Relaxed surfaces of PdAs2 (Pa-3)

Miller indices refer to the conventional cell with roughly a = 6.0 Å. A slab's termination, or an adsorbate's site, needn't be the most stable one. Unless it was free, the lattice is the bulk crystal's, which may come from another functional.

A (100) slab (16 As and 8 Pd atoms), relaxed in r2SCAN:
24
Lattice="6.0284 0 0 0 6.0284 0 0 0 24.7195" pbc="T T F"
As 2.225 0.963 7.287
As 0.789 3.977 7.287
Pd 0.02 0.126 8.03
Pd 2.994 3.141 8.03
As 5.343 2.441 8.461
As 3.699 5.455 8.461
As 2.294 2.12 10.165
As 0.721 5.134 10.165
Pd 6.002 2.858 10.861
Pd 3.041 5.872 10.861
As 5.341 0.534 11.522
As 3.701 3.548 11.522
As 2.327 0.534 13.197
As 0.687 3.548 13.197
Pd 2.988 2.858 13.858
Pd 0.027 5.872 13.858
As 5.308 2.12 14.555
As 3.735 5.134 14.555
As 2.329 2.441 16.259
As 0.685 5.455 16.259
Pd 3.034 0.126 16.689
Pd 6.009 3.141 16.689
As 5.239 0.963 17.432
As 3.803 3.977 17.432

A (110) slab (24 As and 12 Pd atoms), relaxed in r2SCAN:
36
Lattice="6.0284 0 0 0 8.5254 0 0 0 26.9123" pbc="T T F"
As 0.706 1.263 7.22
As 5.255 5.515 8.037
As 0.775 7.467 8.233
Pd 2.898 1.928 8.278
Pd 3.035 6.417 8.304
As 5.301 2.074 9.038
As 2.267 4.195 9.086
Pd 6.026 4.293 10.152
As 3.788 7.548 10.273
Pd 0.024 0 10.363
As 2.325 0.932 10.379
As 3.679 4.255 11.117
As 0.71 6.358 11.402
As 0.721 3.148 12.349
As 5.357 1.182 12.439
Pd 3.046 2.154 12.405
Pd 3.02 6.364 12.362
As 5.335 6.387 13.376
As 2.32 0.007 13.537
Pd 0.032 4.24 14.507
As 2.343 5.212 14.473
Pd 0.006 0.03 14.55
As 3.735 3.246 14.563
As 3.724 0.036 15.51
As 0.665 2.139 15.795
As 5.339 5.462 16.534
Pd 3.038 6.394 16.549
As 0.774 7.371 16.639
Pd 3.012 2.101 16.761
As 5.281 2.199 17.826
As 2.286 4.32 17.874
Pd 5.912 4.466 18.634
Pd 0.02 8.503 18.608
As 3.79 7.452 18.679
As 2.241 0.879 18.876
As 3.72 5.131 19.692

A (210) slab (32 As and 16 Pd atoms), relaxed in r2SCAN with the first 18 atoms held:
48
Lattice="6.0284 0 0 0 13.4798 0 0 0 24.9653" pbc="T T F"
As 2.316 3.633 10.461
As 0.698 10.373 10.461
As 0.698 0.312 10.559
As 2.316 7.052 10.559
Pd 3.014 0 11.496
Pd 0 6.74 11.496
As 3.713 6.428 12.433
As 5.33 13.167 12.433
As 5.33 3.107 12.532
As 3.713 9.847 12.532
Pd 3.014 4.044 12.844
Pd 0 10.784 12.844
As 0.698 4.981 13.157
As 2.316 11.721 13.157
As 2.316 1.66 13.255
As 0.698 8.4 13.255
Pd 0 1.348 14.192
Pd 3.014 8.088 14.192
As 5.251 0.445 7.311
As 3.791 7.185 7.311
Pd 2.954 1.215 7.64
Pd 0.06 7.955 7.64
As 0.741 2.304 7.766
As 0.815 5.606 7.798
As 2.274 9.044 7.766
As 2.2 12.346 7.798
Pd 3.024 5.445 8.88
Pd 6.019 12.184 8.88
As 5.379 5.091 9.662
As 3.663 11.831 9.662
As 3.733 1.775 9.86
As 5.309 8.515 9.86
Pd 0.025 2.714 10.162
Pd 2.99 9.454 10.162
As 3.727 1.017 15.156
As 3.68 4.722 15.209
As 5.316 7.757 15.156
As 5.363 11.462 15.209
Pd 0.033 5.399 15.494
Pd 2.982 12.139 15.494
As 0.74 2.906 16.004
As 2.232 6.456 16.001
As 2.275 9.646 16.004
As 0.782 13.195 16.001
Pd 3.083 2.886 16.666
Pd 5.959 9.626 16.666
As 5.182 3.862 17.449
As 3.861 10.602 17.449

A (201) slab (32 As and 16 Pd atoms), relaxed in r2SCAN with the first 20 atoms held:
48
Lattice="6.0284 0 0 0 13.4798 0 0 0 26.3133" pbc="T T F"
As 5.33 9.748 11.085
As 0.698 6.329 11.184
Pd 3.014 5.392 11.496
Pd 0 12.132 11.496
As 5.33 4.455 11.809
As 0.698 1.036 11.907
As 3.713 12.444 12.433
As 2.316 9.025 12.532
Pd 3.014 1.348 12.844
Pd 0 8.088 12.844
As 3.713 7.151 13.157
As 2.316 3.732 13.255
As 5.33 1.66 13.781
As 0.698 11.721 13.88
Pd 0 4.044 14.192
Pd 3.014 10.784 14.192
As 5.33 9.847 14.505
As 0.698 6.428 14.603
As 3.713 4.356 15.129
As 2.316 0.937 15.228
As 2.21 11.681 7.365
Pd 5.971 10.821 7.727
As 3.703 9.872 7.784
As 2.256 5.656 8.12
As 0.757 1.072 8.503
Pd 0.076 6.625 8.91
Pd 2.953 13.453 8.932
As 5.354 12.691 9.126
As 0.715 9.03 9.175
As 3.726 6.942 9.626
As 2.183 3.804 9.834
Pd 3.017 9.362 10.133
Pd 6.02 2.674 10.205
As 3.679 1.876 10.312
As 2.308 11.735 10.567
Pd 0.037 -0.001 15.473
Pd 3.07 6.805 15.479
As 3.768 12.566 15.721
As 2.387 9.181 16.111
As 5.312 7.258 16.464
As 0.803 3.63 16.621
Pd 3.019 2.658 16.737
Pd 0.003 9.616 16.836
As 5.295 1.72 17.127
As 0.767 11.969 17.417
As 3.82 10.063 17.884
Pd 3.184 12.415 18.032
As 5.42 13.387 18.857
